Relaxed point defects in Ni4SiGe (Pmn21)

Each is one defect in a periodic cell, named by the atoms that it adds and removes. Nearby atoms may have rearranged, and its site needn't be the most stable one. Unless it was free, the lattice is the bulk crystal's, which may come from another functional.

One interstitial C atom (CGe4Ni16Si4), relaxed in r2SCAN with the lattice free:
25
Lattice="-3.7667 -5.0154 0.0697 -7.5335 0 -0.0001 18.8338 0.0996 -7.2789" pbc="T T T"
Ni 11.252 -1.992 -6.804
Ni 15.06 -1.992 -6.804
Si 7.499 -4.67 -6.477
Si 11.28 -4.67 -6.477
Ni 9.389 -3.455 -5.703
Ni 5.623 -3.443 -5.736
Ni 13.156 -0.878 -5.415
Ni 9.389 -0.912 -5.15
Ge 3.807 -2.118 -4.429
Ge 7.439 -2.118 -4.429
Ni -0.073 -4.52 -4.098
C 1.856 -4.47 -4.066
Ni 3.785 -4.52 -4.098
Ni 1.856 -2.759 -3.208
Ni 5.623 -2.859 -3.135
Si 1.856 -0.143 -2.828
Si 5.623 -0.388 -2.58
Ni 0.029 -1.423 -2.068
Ni 3.683 -1.423 -2.068
Ni -3.825 -3.992 -1.48
Ni 0.003 -3.992 -1.48
Ge -5.678 -2.675 -0.782
Ge -1.911 -2.722 -0.791
Ni -5.678 -0.295 -0.513
Ni -1.911 -0.35 -0.358
